Relaxed crystal structures

Mg2SnSiP4 (I-4), relaxed in HSE06:
{"group": "I-4", "cell": {"a": 5.796, "c": 10.87}, "sites": [["Mg", "2a", 0, 0, 0], ["Mg", "2c", 0, 0.5, 0.25], ["Sn", "2b", 0, 0, 0.5], ["Si", "2d", 0, 0.5, 0.75], ["P", "8g", 0.2291, 0.2736, 0.8662]]}

InP (F-43m), relaxed in HSE06:
{"group": "F-43m", "cell": {"a": 5.904}, "sites": [["In", "4a", 0, 0, 0], ["P", "4c", 0.25, 0.25, 0.25]]}

In3GaP4 (I-42m), relaxed in HSE06:
{"group": "I-42m", "cell": {"a": 5.791, "c": 11.567}, "sites": [["Ga", "2a", 0, 0, 0], ["In", "2b", 0, 0, 0.5], ["In", "4d", 0, 0.5, 0.25], ["P", "8i", 0.2371, 0.2371, 0.1198]]}

BP (P63mc), relaxed in HSE06:
{"group": "P6_3mc", "cell": {"a": 3.184, "c": 5.275}, "sites": [["B", "2b", "1/3", "2/3", 0], ["P", "2b", "1/3", "2/3", 0.3745]]}

AcP (Fm-3m), relaxed in HSE06:
{"group": "Fm-3m", "cell": {"a": 6.291}, "sites": [["Ac", "4a", 0, 0, 0], ["P", "4b", 0.5, 0.5, 0.5]]}

La2AlP3 (Pnma), relaxed in HSE06:
{"group": "Pnma", "cell": {"a": 11.425, "b": 4.072, "c": 12.049}, "sites": [["La", "4c", 0.1741, 0.25, 0.4913], ["La", "4c", 0.5088, 0.25, 0.6748], ["Al", "4c", 0.2542, 0.25, 0.2053], ["P", "4c", 0.1303, 0.25, 0.0525], ["P", "4c", 0.4475, 0.25, 0.1404], ["P", "4c", 0.2786, 0.25, 0.8076]]}

Ba2PI (R-3m), relaxed in HSE06:
{"group": "R-3m", "cell": {"a": 4.747, "c": 25.045}, "sites": [["Ba", "6c", 0, 0, 0.2325], ["P", "3b", 0, 0, 0.5], ["I", "3a", 0, 0, 0]]}

ThMgPN (P4/nmm), relaxed in HSE06:
{"group": "P4/nmm", "origin": 2, "cell": {"a": 4.115, "c": 9.053}, "sites": [["Th", "2c", 0.25, 0.25, 0.1235], ["Mg", "2b", 0.75, 0.25, 0.5], ["P", "2c", 0.25, 0.25, 0.6693], ["N", "2a", 0.75, 0.25, 0]]}

Ba2PF (R-3m), relaxed in r2SCAN:
{"group": "R-3m", "cell": {"a": 4.53, "c": 19.577}, "sites": [["Ba", "6c", 0, 0, 0.2548], ["P", "3b", 0, 0, 0.5], ["F", "3a", 0, 0, 0]]}

In12AlP13 (R3), relaxed in HSE06:
{"group": "R3", "cell": {"a": 14.952, "c": 10.157}, "sites": [["Al", "3a", 0, 0, 0], ["In", "9b", 0.0767, 0.3053, 0.0015], ["In", "9b", 0.155, 0.6147, -0.0034], ["In", "9b", 0.3055, 0.2285, -0.0015], ["In", "9b", 0.6153, 0.4597, 0.0028], ["P", "3a", 0, 0, 0.2357], ["P", "9b", 0.0762, 0.3093, 0.2524], ["P", "9b", 0.1531, 0.6144, 0.2478], ["P", "9b", 0.3075, 0.2309, 0.2492], ["P", "9b", 0.6188, 0.4546, 0.2548]]}
